Relaxed crystal structures

KCuZrSe3 (Cmcm), relaxed in r2SCAN:
{"group": "Cmcm", "cell": {"a": 3.898, "b": 14.685, "c": 10.206}, "sites": [["K", "4c", 0, 0.2519, 0.25], ["Cu", "4c", 0, 0.5327, 0.25], ["Zr", "4a", 0, 0, 0], ["Se", "4c", 0, 0.9328, 0.25], ["Se", "8f", 0, 0.3766, 0.5542]]}

KCuThSe3 (Cmcm), relaxed in r2SCAN:
{"group": "Cmcm", "cell": {"a": 4.211, "b": 14.541, "c": 10.947}, "sites": [["K", "4c", 0, 0.2538, 0.25], ["Cu", "4c", 0, 0.5302, 0.25], ["Th", "4a", 0, 0, 0], ["Se", "4c", 0, 0.9321, 0.25], ["Se", "8f", 0, 0.3717, 0.5689]]}

KCuThTe3 (Cmcm), relaxed in r2SCAN:
{"group": "Cmcm", "cell": {"a": 4.436, "b": 15.658, "c": 11.656}, "sites": [["K", "4c", 0, 0.2516, 0.25], ["Cu", "4c", 0, 0.5285, 0.25], ["Th", "4a", 0, 0, 0], ["Te", "4c", 0, 0.9295, 0.25], ["Te", "8f", 0, 0.3691, 0.57]]}

K2CuBAs2 (Cmcm), relaxed in r2SCAN:
{"group": "Cmcm", "cell": {"a": 5.252, "b": 17.628, "c": 7.742}, "sites": [["K", "4c", 0, 0.4412, 0.25], ["K", "4c", 0, 0.7141, 0.25], ["Cu", "4a", 0, 0, 0], ["B", "4c", 0, 0.1146, 0.25], ["As", "8f", 0, 0.1291, 0.0084]]}

KCuThTeS2 (Cmcm), relaxed in r2SCAN:
{"group": "Cmcm", "cell": {"a": 4.16, "b": 15.249, "c": 11.222}, "sites": [["K", "4c", 0, 0.2186, 0.25], ["Cu", "4c", 0, 0.5146, 0.25], ["Th", "4a", 0, 0, 0], ["Te", "4c", 0, 0.906, 0.25], ["S", "8f", 0, 0.3952, 0.5838]]}

KCuHfTeS2 (Cmcm), relaxed in r2SCAN:
{"group": "Cmcm", "cell": {"a": 3.815, "b": 15.424, "c": 10.352}, "sites": [["K", "4c", 0, 0.2177, 0.25], ["Cu", "4c", 0, 0.5219, 0.25], ["Hf", "4a", 0, 0, 0], ["Te", "4c", 0, 0.9092, 0.25], ["S", "8f", 0, 0.3971, 0.5668]]}

NaCuThTeS2 (Cmcm), relaxed in r2SCAN:
{"group": "Cmcm", "cell": {"a": 4.099, "b": 13.968, "c": 11.185}, "sites": [["Na", "4c", 0, 0.2096, 0.25], ["Cu", "4c", 0, 0.5132, 0.25], ["Th", "4a", 0, 0, 0], ["Te", "4c", 0, 0.8937, 0.25], ["S", "8f", 0, 0.385, 0.5872]]}

KCuPtS3 (Cmcm), relaxed in r2SCAN:
{"group": "Cmcm", "cell": {"a": 3.665, "b": 13.666, "c": 9.848}, "sites": [["K", "4c", 0, 0.2572, 0.25], ["Cu", "4c", 0, 0.5468, 0.25], ["Pt", "4a", 0, 0, 0], ["S", "4c", 0, 0.9484, 0.25], ["S", "8f", 0, 0.3873, 0.5384]]}

KLiPtS3 (Cmcm), relaxed in r2SCAN:
{"group": "Cmcm", "cell": {"a": 3.744, "b": 13.728, "c": 9.276}, "sites": [["K", "4c", 0, 0.2459, 0.25], ["Li", "4c", 0, 0.5248, 0.25], ["Pt", "4a", 0, 0, 0], ["S", "4c", 0, 0.9312, 0.25], ["S", "8f", 0, 0.389, 0.5359]]}
